Relaxed structures: Fm-3m AcH2(110) on Fm-3m Au(110)

1 cell of AcH2(110) on 2 of Au(110), with [1-10] along [001]; the film is strained by −1.5% and −1.5% in the plane and +1.0% along its normal. The learned potential PET-MAD placed the film on the substrate, for up to three pairs of terminations. DFT then relaxed up to 6 Å on each side of the interface, with the rest of the substrate held and the rest of the film rigid, and the same atoms of each slab alone.

The interface (6 Ac, 16 Au and 12 H atoms), relaxed in r2SCAN+rVV10:
34
Lattice="0 4.1116 0 -5.8147 0 0 0 0 35.84" pbc="T T F"
Au -4.355 2.052 6.78
Au -1.448 2.052 6.78
Au -5.81 4.108 8.039
Au -2.903 4.108 8.039
Au -4.357 2.054 9.623
Au -1.45 2.054 9.623
Au -5.813 0.001 11.037
Au -2.906 0.001 11.037
Au -4.366 2.057 12.495
Au -1.456 2.057 12.498
Au -2.921 0.002 13.939
Au -0.007 0.002 13.947
Au -4.38 2.058 15.437
Au -1.471 2.058 15.452
Au -5.781 0.002 16.821
Au -2.984 0.002 16.811
H -2.941 0.002 18.725
H -0.048 0.002 18.713
Ac -1.506 2.058 18.748
Ac -4.416 0.002 20.811
H -2.979 2.058 20.797
H -0.042 2.058 20.802
H -2.996 0.003 22.904
H -0.039 0.003 22.898
Ac -1.519 2.058 22.914
Ac -4.426 0.003 24.97
H -2.973 2.058 24.997
H -0.076 2.059 24.999
H -3.007 0.002 27.101
H -0.036 0.001 27.101
Ac -1.519 2.057 27.066
H -3.077 2.058 29.049
Ac -4.424 0.002 29.061
H -5.779 2.056 29.055

The strained slab of Fm-3m AcH2(110) alone (6 Ac and 12 H atoms), relaxed in r2SCAN+rVV10:
18
Lattice="0 4.1116 0 -5.8147 0 0 0 0 24" pbc="T T F"
H -2.899 0.002 6.799
H -0.131 0.002 6.803
Ac -1.514 2.058 6.901
Ac -4.422 0.003 8.822
H -2.944 2.058 8.823
H -0.085 2.058 8.823
H -2.995 0.003 10.94
H -0.033 0.003 10.94
Ac -1.514 2.059 10.946
Ac -4.421 0.004 13.009
H -2.967 2.059 13.035
H -0.07 2.06 13.038
H -3.001 0.003 15.139
H -0.03 0.002 15.139
Ac -1.513 2.058 15.104
Ac -4.418 0.003 17.099
H -5.773 2.057 17.093
H -3.071 2.059 17.087
